Relaxed structures: LaH2Cl

Sheets with different numbers of (0001) layers were taken from layered LaH2Cl, stacked as in the bulk. Indices refer to the conventional cell of the ordered crystal (R-3m). Each sheet stands free in vacuum, and its atoms and in-plane lattice relaxed.

LaH2Cl (R-3m), relaxed in HSE06+D3 (VASP):
{"group": "R-3m", "cell": {"a": 3.985, "c": 30.315}, "sites": [["Cl", "6c", 0, 0, 0.2829], ["H", "6c", 0, 0, 0.1882], ["H", "6c", 0, 0, 0.4512], ["La", "6c", 0, 0, 0.1094]]}

LaH2Cl (R-3m), relaxed in rVV10 (our DFT code):
{"group": "R-3m", "cell": {"a": 4.032, "c": 29.755}, "sites": [["Cl", "6c", 0, 0, 0.2868], ["H", "6c", 0, 0, 0.1887], ["H", "6c", 0, 0, 0.4492], ["La", "6c", 0, 0, 0.1075]]}

LaH2Cl (R-3m), relaxed in r2SCAN+D3(BJ) (our DFT code):
{"group": "R-3m", "cell": {"a": 3.998, "c": 29.961}, "sites": [["Cl", "6c", 0, 0, 0.2849], ["H", "6c", 0, 0, 0.1885], ["H", "6c", 0, 0, 0.4503], ["La", "6c", 0, 0, 0.1084]]}

LaH2Cl (R-3m), relaxed in r2SCAN+D4 (our DFT code):
{"group": "R-3m", "cell": {"a": 3.997, "c": 30.164}, "sites": [["Cl", "6c", 0, 0, 0.2842], ["H", "6c", 0, 0, 0.1884], ["H", "6c", 0, 0, 0.4504], ["La", "6c", 0, 0, 0.1088]]}

A sheet of LaH2Cl (R-3m), 1 layer, relaxed in HSE06+D3 (VASP):
8
Lattice="3.9852 0 0 -1.9926 3.4513 0 0 0 20.147" pbc="T T F"
Cl 1.993 1.15 6.54
La 0 0 8.333
H 0 2.301 8.59
H 1.993 1.15 9.419
H 0 0 10.728
H 0 2.301 11.557
La 1.993 1.15 11.814
Cl 0 0 13.607

A sheet of LaH2Cl (R-3m), 1 layer, relaxed in rVV10 (our DFT code):
8
Lattice="4.0291 0 0 -2.0145 3.4893 0 0 0 20.147" pbc="T T F"
Cl 2.015 1.163 6.492
La 0 0 8.313
H 0 2.326 8.565
H 2.015 1.163 9.416
H 0 0 10.731
H 0 2.326 11.582
La 2.015 1.163 11.834
Cl 0 0 13.655

A sheet of LaH2Cl (R-3m), 1 layer, relaxed in r2SCAN+D3(BJ) (our DFT code):
8
Lattice="3.9984 0 0 -1.9992 3.4628 0 0 0 20.147" pbc="T T F"
Cl 1.999 1.154 6.523
La 0 0 8.327
H 0 2.309 8.583
H 1.999 1.154 9.418
H 0 0 10.729
H 0 2.309 11.564
La 1.999 1.154 11.82
Cl 0 0 13.624

A sheet of LaH2Cl (R-3m), 1 layer, relaxed in r2SCAN+D4 (our DFT code):
8
Lattice="3.9971 0 0 -1.9985 3.4615 0 0 0 20.147" pbc="T T F"
Cl 1.999 1.154 6.523
La 0 0 8.328
H 0 2.308 8.58
H 1.999 1.154 9.418
H 0 0 10.729
H 0 2.308 11.567
La 1.999 1.154 11.819
Cl 0 0 13.624

A sheet of LaH2Cl (R-3m), 2 layers, relaxed in HSE06+D3 (VASP):
16
Lattice="3.9837 0 0 -1.9919 3.45 0 0 0 30.0653" pbc="T T F"
Cl 1.992 1.15 6.449
La 0 0 8.242
H 0 2.3 8.504
H 1.992 1.15 9.325
H 0 0 10.633
H 0 2.3 11.467
La 1.992 1.15 11.719
Cl 0 0 13.503
Cl 0 2.3 16.562
La 1.992 1.15 18.347
H 0 0 18.598
H 0 2.3 19.432
H 1.992 1.15 20.74
H 0 0 21.562
La 0 2.3 21.823
Cl 1.992 1.15 23.616

A sheet of LaH2Cl (R-3m), 2 layers, relaxed in rVV10 (our DFT code):
16
Lattice="4.0312 0 0 -2.0156 3.4911 0 0 0 30.0653" pbc="T T F"
Cl 2.016 1.164 6.504
La 0 0 8.324
H 0 2.327 8.579
H 2.016 1.164 9.426
H 0 0 10.74
H 0 2.327 11.597
La 2.016 1.164 11.842
Cl 0 0 13.656
Cl 0 2.327 16.41
La 2.016 1.164 18.223
H 0 0 18.468
H 0 2.327 19.325
H 2.016 1.164 20.639
H 0 0 21.487
La 0 2.327 21.741
Cl 2.016 1.164 23.561

A sheet of LaH2Cl (R-3m), 2 layers, relaxed in r2SCAN+D3(BJ) (our DFT code):
16
Lattice="3.9975 0 0 -1.9988 3.462 0 0 0 30.0653" pbc="T T F"
Cl 1.999 1.154 6.501
La 0 0 8.304
H 0 2.308 8.562
H 1.999 1.154 9.393
H 0 0 10.703
H 0 2.308 11.542
La 1.999 1.154 11.793
Cl 0 0 13.589
Cl 0 2.308 16.476
La 1.999 1.154 18.272
H 0 0 18.524
H 0 2.308 19.362
H 1.999 1.154 20.672
H 0 0 21.504
La 0 2.308 21.762
Cl 1.999 1.154 23.565

A sheet of LaH2Cl (R-3m), 2 layers, relaxed in r2SCAN+D4 (our DFT code):
16
Lattice="3.9969 0 0 -1.9985 3.4614 0 0 0 30.0653" pbc="T T F"
Cl 1.998 1.154 6.457
La 0 0 8.262
H 0 2.308 8.515
H 1.998 1.154 9.351
H 0 0 10.661
H 0 2.308 11.504
La 1.998 1.154 11.751
Cl 0 0 13.552
Cl 0 2.308 16.514
La 1.998 1.154 18.314
H 0 0 18.562
H 0 2.308 19.404
H 1.998 1.154 20.714
H 0 0 21.551
La 0 2.308 21.804
Cl 1.998 1.154 23.608

A sheet of LaH2Cl (R-3m), 3 layers, relaxed in rVV10 (our DFT code):
24
Lattice="4.0316 0 0 -2.0158 3.4914 0 0 0 39.9837" pbc="T T F"
Cl 2.016 1.164 6.51
La 0 0 8.33
H 0 2.328 8.583
H 2.016 1.164 9.432
H 0 0 10.746
H 0 2.328 11.603
La 2.016 1.164 11.848
Cl 0 0 13.662
Cl 0 2.328 16.42
La 2.016 1.164 18.234
H 0 0 18.482
H 0 2.328 19.335
H 2.016 1.164 20.648
H 0 0 21.502
La 0 2.328 21.75
Cl 2.016 1.164 23.563
Cl 0 0 26.322
La 0 2.328 28.135
H 2.016 1.164 28.381
H 0 0 29.238
H 0 2.328 30.552
H 2.016 1.164 31.4
La 0 0 31.654
Cl 0 2.328 33.474
